Relaxed crystal structures

ScHf4Ti4N11 (P-1), relaxed in r2SCAN:
{"group": "P-1", "cell": {"a": 5.284, "b": 5.41, "c": 8.173, "alpha": 83.35, "beta": 90.2, "gamma": 99.17}, "sites": [["Sc", "1a", 0, 0, 0], ["Ti", "2i", 0.4546, 0.7291, 0.0847], ["Hf", "2i", 0.9057, 0.4425, 0.1882], ["Hf", "2i", 0.8119, 0.9138, 0.3686], ["Ti", "2i", 0.2896, 0.6492, 0.4463], ["N", "2i", 0.2364, 0.3796, 0.0348], ["N", "2i", 0.6838, 0.0838, 0.1263], ["N", "2i", 0.1394, 0.7897, 0.2294], ["N", "2i", 0.5919, 0.5612, 0.3245], ["N", "2i", 0.0203, 0.2765, 0.4219], ["N", "1f", 0.5, 0, 0.5]]}

ScHf6N9 (C2/m), relaxed in r2SCAN:
{"group": "C2/m", "cell": {"a": 10.364, "b": 3.089, "c": 12.136, "beta": 102.9}, "sites": [["Sc", "2a", 0, 0, 0], ["Hf", "4i", 0.4406, 0, 0.7198], ["Hf", "4i", 0.2309, 0, 0.8744], ["Hf", "4i", 0.1482, 0, 0.5647], ["N", "4i", 0.0842, 0, 0.7212], ["N", "4i", 0.8597, 0, 0.8316], ["N", "4i", 0.7988, 0, 0.6061], ["N", "4i", 0.6261, 0, 0.947], ["N", "2d", 0, 0.5, 0.5]]}

ScHf8N11 (Cm), relaxed in r2SCAN:
{"group": "Cm", "cell": {"a": 10.461, "b": 3.11, "c": 14.853, "beta": 98.65}, "sites": [["Sc", "2a", 0.6495, 0, 0.1679], ["Hf", "2a", 0.3481, 0, 0.8325], ["Hf", "2a", 0.8767, 0, 0.0503], ["Hf", "2a", 0.1197, 0, 0.95], ["Hf", "2a", 0.932, 0, 0.2929], ["Hf", "2a", 0.0713, 0, 0.7036], ["Hf", "2a", 0.2165, 0, 0.3974], ["Hf", "2a", 0.7889, 0, 0.601], ["Hf", "2a", 0.5018, 0, 0.5], ["N", "2a", 0.4919, 0, -0.008], ["N", "2a", 0.2441, 0, 0.0819], ["N", "2a", 0.7526, 0, 0.9129], ["N", "2a", 0.0056, 0, 0.1762], ["N", "2a", 0.9907, 0, 0.8196], ["N", "2a", 0.286, 0, 0.2738], ["N", "2a", 0.723, 0, 0.7305], ["N", "2a", 0.5661, 0, 0.3638], ["N", "2a", 0.4375, 0, 0.6376], ["N", "2a", 0.8563, 0, 0.4544], ["N", "2a", 0.1464, 0, 0.5484]]}

ScHf7TiN11 (Cm), relaxed in r2SCAN:
{"group": "Cm", "cell": {"a": 10.35, "b": 3.098, "c": 14.755, "beta": 98.34}, "sites": [["Sc", "2a", 0.6481, 0, 0.1711], ["Hf", "2a", 0.3494, 0, 0.8302], ["Hf", "2a", 0.8763, 0, 0.0522], ["Hf", "2a", 0.1199, 0, 0.9494], ["Hf", "2a", 0.9292, 0, 0.2976], ["Hf", "2a", 0.073, 0, 0.6991], ["Hf", "2a", 0.2154, 0, 0.4025], ["Hf", "2a", 0.7886, 0, 0.5959], ["Ti", "2a", 0.5019, 0, 0.5005], ["N", "2a", 0.4923, 0, -0.008], ["N", "2a", 0.244, 0, 0.0828], ["N", "2a", 0.753, 0, 0.9121], ["N", "2a", 0.0043, 0, 0.1786], ["N", "2a", 0.9921, 0, 0.8179], ["N", "2a", 0.2849, 0, 0.2757], ["N", "2a", 0.7226, 0, 0.7286], ["N", "2a", 0.5664, 0, 0.3673], ["N", "2a", 0.4368, 0, 0.6348], ["N", "2a", 0.8597, 0, 0.4552], ["N", "2a", 0.143, 0, 0.5471]]}

ScHf7TiN11 (Cm), relaxed in PBEsol:
{"group": "Cm", "cell": {"a": 10.294, "b": 3.085, "c": 14.64, "beta": 98.34}, "sites": [["Sc", "2a", 0.648, 0, 0.1717], ["Hf", "2a", 0.3503, 0, 0.8304], ["Hf", "2a", 0.876, 0, 0.0524], ["Hf", "2a", 0.12, 0, 0.9494], ["Hf", "2a", 0.9283, 0, 0.2985], ["Hf", "2a", 0.0748, 0, 0.6985], ["Hf", "2a", 0.2151, 0, 0.4031], ["Hf", "2a", 0.7896, 0, 0.5956], ["Ti", "2a", 0.5022, 0, 0.5006], ["N", "2a", 0.4917, 0, -0.0083], ["N", "2a", 0.2438, 0, 0.0839], ["N", "2a", 0.753, 0, 0.9119], ["N", "2a", 0.0044, 0, 0.179], ["N", "2a", 0.9932, 0, 0.8178], ["N", "2a", 0.2837, 0, 0.2749], ["N", "2a", 0.7243, 0, 0.7296], ["N", "2a", 0.5664, 0, 0.3674], ["N", "2a", 0.4374, 0, 0.6347], ["N", "2a", 0.8615, 0, 0.4549], ["N", "2a", 0.1423, 0, 0.5472]]}

ScHf6TiN10 (Cm), relaxed in r2SCAN:
{"group": "Cm", "cell": {"a": 10.324, "b": 3.088, "c": 14.074, "beta": 110.39}, "sites": [["Sc", "2a", 0.7019, 0, 0.1865], ["Hf", "2a", 0.2906, 0, 0.8063], ["Hf", "2a", 0.8962, 0, 0.0578], ["Hf", "2a", 0.1063, 0, 0.9447], ["Hf", "2a", 0.0244, 0, 0.3294], ["Hf", "2a", 0.9684, 0, 0.6674], ["Hf", "2a", 0.343, 0, 0.4454], ["Ti", "2a", 0.6572, 0, 0.5603], ["N", "2a", 0.4976, 0, 0.9964], ["N", "2a", 0.2727, 0, 0.0916], ["N", "2a", 0.7261, 0, 0.9003], ["N", "2a", 0.0621, 0, 0.1985], ["N", "2a", 0.9337, 0, 0.8009], ["N", "2a", 0.373, 0, 0.3062], ["N", "2a", 0.6327, 0, 0.6953], ["N", "2a", 0.6814, 0, 0.4103], ["N", "2a", 0.3133, 0, 0.6011], ["N", "2a", 0.0017, 0, 0.5063]]}

AlHf2TaN4 (P63mc), relaxed in r2SCAN:
{"group": "P6_3mc", "cell": {"a": 3.085, "c": 21.815}, "sites": [["Al", "2b", "1/3", "2/3", 0.0885], ["Hf", "2a", 0, 0, 0.2005], ["Hf", "2a", 0, 0, 0.452], ["Ta", "2b", "1/3", "2/3", 0.8288], ["N", "2b", "1/3", "2/3", 0.0044], ["N", "2b", "1/3", "2/3", 0.6205], ["N", "2b", "1/3", "2/3", 0.2702], ["N", "2b", "1/3", "2/3", 0.391]]}

AlHf6TiN10 (Cm), relaxed in r2SCAN:
{"group": "Cm", "cell": {"a": 10.29, "b": 3.071, "c": 14.065, "beta": 107.69}, "sites": [["Al", "2a", 0.639, 0, 0.1375], ["Hf", "2a", 0.2798, 0, 0.7983], ["Hf", "2a", 0.8761, 0, 0.0578], ["Hf", "2a", 0.09, 0, 0.9346], ["Hf", "2a", 0.0404, 0, 0.3284], ["Hf", "2a", 0.9706, 0, 0.6646], ["Hf", "2a", 0.3567, 0, 0.446], ["Ti", "2a", 0.6659, 0, 0.5586], ["N", "2a", 0.4935, 0, 1.0032], ["N", "2a", 0.2502, 0, 0.0899], ["N", "2a", 0.7216, 0, 0.9003], ["N", "2a", 0.0612, 0, 0.1864], ["N", "2a", 0.9303, 0, 0.8009], ["N", "2a", 0.4067, 0, 0.3191], ["N", "2a", 0.6336, 0, 0.6975], ["N", "2a", 0.6987, 0, 0.4165], ["N", "2a", 0.3167, 0, 0.6053], ["N", "2a", 0.0124, 0, 0.5127]]}

MgHf5TiTaN10 (Cm), relaxed in r2SCAN:
{"group": "Cm", "cell": {"a": 10.298, "b": 3.077, "c": 14.087, "beta": 109.6}, "sites": [["Mg", "2a", 0.6744, 0, 0.1622], ["Hf", "2a", 0.289, 0, 0.8081], ["Hf", "2a", 0.8841, 0, 0.0575], ["Hf", "2a", 0.0984, 0, 0.9427], ["Ta", "2a", 0.0338, 0, 0.3261], ["Hf", "2a", 0.9692, 0, 0.6671], ["Hf", "2a", 0.3498, 0, 0.4457], ["Ti", "2a", 0.6598, 0, 0.5622], ["N", "2a", 0.4894, 0, 0.9945], ["N", "2a", 0.2642, 0, 0.0889], ["N", "2a", 0.7223, 0, 0.9007], ["N", "2a", 0.0559, 0, 0.2], ["N", "2a", 0.9318, 0, 0.8001], ["N", "2a", 0.4019, 0, 0.3152], ["N", "2a", 0.6346, 0, 0.6963], ["N", "2a", 0.6874, 0, 0.4068], ["N", "2a", 0.3158, 0, 0.5991], ["N", "2a", 0.0079, 0, 0.5097]]}

Sc2Hf4TiTaN10 (Cm), relaxed in r2SCAN:
{"group": "Cm", "cell": {"a": 10.263, "b": 3.068, "c": 13.909, "beta": 110.1}, "sites": [["Sc", "2a", 0.697, 0, 0.182], ["Hf", "2a", 0.2764, 0, 0.7906], ["Hf", "2a", 0.8743, 0, 0.0403], ["Hf", "2a", 0.085, 0, 0.9262], ["Ta", "2a", 0.02, 0, 0.315], ["Hf", "2a", 0.9618, 0, 0.645], ["Ti", "2a", 0.3289, 0, 0.4227], ["Sc", "2a", 0.6459, 0, 0.5337], ["N", "2a", 0.4741, 0, 0.9766], ["N", "2a", 0.2546, 0, 0.0796], ["N", "2a", 0.7098, 0, 0.8868], ["N", "2a", 0.045, 0, 0.1854], ["N", "2a", 0.9192, 0, 0.7801], ["N", "2a", 0.367, 0, 0.2898], ["N", "2a", 0.6214, 0, 0.682], ["N", "2a", 0.6728, 0, 0.3768], ["N", "2a", 0.3099, 0, 0.5699], ["N", "2a", -0.0151, 0, 0.4761]]}

Sc2Hf4TiTaN10 (Cm), relaxed in r2SCAN:
{"group": "Cm", "cell": {"a": 10.281, "b": 3.08, "c": 14.061, "beta": 110.25}, "sites": [["Sc", "2a", 0.697, 0, 0.182], ["Sc", "2a", 0.2885, 0, 0.8077], ["Hf", "2a", 0.8795, 0, 0.0476], ["Hf", "2a", 0.0926, 0, 0.936], ["Ta", "2a", 0.0252, 0, 0.3217], ["Hf", "2a", 0.9653, 0, 0.6631], ["Ti", "2a", 0.332, 0, 0.4285], ["Hf", "2a", 0.6463, 0, 0.5468], ["N", "2a", 0.4885, 0, 0.9947], ["N", "2a", 0.2628, 0, 0.0907], ["N", "2a", 0.7155, 0, 0.9007], ["N", "2a", 0.051, 0, 0.196], ["N", "2a", 0.9269, 0, 0.7935], ["N", "2a", 0.3727, 0, 0.3011], ["N", "2a", 0.6163, 0, 0.6857], ["N", "2a", 0.6749, 0, 0.3887], ["N", "2a", 0.3073, 0, 0.5802], ["N", "2a", -0.0111, 0, 0.4861]]}

MgScHf3TiTa2N10 (Cm), relaxed in r2SCAN:
{"group": "Cm", "cell": {"a": 10.193, "b": 3.046, "c": 13.896, "beta": 110.14}, "sites": [["Mg", "2a", 0.6932, 0, 0.1788], ["Hf", "2a", 0.2764, 0, 0.7895], ["Ta", "2a", 0.8784, 0, 0.0427], ["Hf", "2a", 0.086, 0, 0.9264], ["Ta", "2a", 0.0177, 0, 0.3113], ["Hf", "2a", 0.9615, 0, 0.6442], ["Ti", "2a", 0.3291, 0, 0.4202], ["Sc", "2a", 0.6453, 0, 0.532], ["N", "2a", 0.4728, 0, 0.9784], ["N", "2a", 0.2638, 0, 0.0752], ["N", "2a", 0.7152, 0, 0.8891], ["N", "2a", 0.0379, 0, 0.1788], ["N", "2a", 0.9227, 0, 0.7816], ["N", "2a", 0.3684, 0, 0.2898], ["N", "2a", 0.6233, 0, 0.683], ["N", "2a", 0.6708, 0, 0.3768], ["N", "2a", 0.3098, 0, 0.571], ["N", "2a", -0.0164, 0, 0.4759]]}

ScHf6TiN10 (P-1), relaxed in r2SCAN:
{"group": "P-1", "cell": {"a": 5.431, "b": 5.537, "c": 8.466, "alpha": 109.67, "beta": 101.68, "gamma": 101.82}, "sites": [["Ti", "1a", 0, 0, 0], ["Sc", "1f", 0.5, 0, 0.5], ["Hf", "2i", 0.4429, 0.7729, 0.0856], ["Hf", "2i", 0.5033, 0.4096, 0.2969], ["Hf", "2i", -0.0109, 0.1883, 0.3863], ["N", "2i", 0.2831, 0.3723, 0.0515], ["N", "2i", 0.7429, 0.1755, 0.1478], ["N", "2i", 0.2442, 0.021, 0.2435], ["N", "2i", 0.7333, 0.8156, 0.3596], ["N", "2i", 0.2578, 0.5936, 0.4662]]}

ScHf6TiN10 (C2/m), relaxed in r2SCAN:
{"group": "C2/m", "cell": {"a": 10.303, "b": 3.071, "c": 13.147, "beta": 90.33}, "sites": [["Sc", "2a", 0, 0, 0], ["Ti", "2c", 0, 0, 0.5], ["Hf", "4i", 0.5121, 0, 0.2526], ["Hf", "4i", 0.2642, 0, 0.1121], ["Hf", "4i", 0.2594, 0, 0.3889], ["N", "4i", 0.1606, 0, 0.2516], ["N", "4i", 0.9065, 0, 0.1535], ["N", "4i", 0.9086, 0, 0.358], ["N", "4i", 0.6405, 0, 0.0469], ["N", "4i", 0.6332, 0, 0.4529]]}
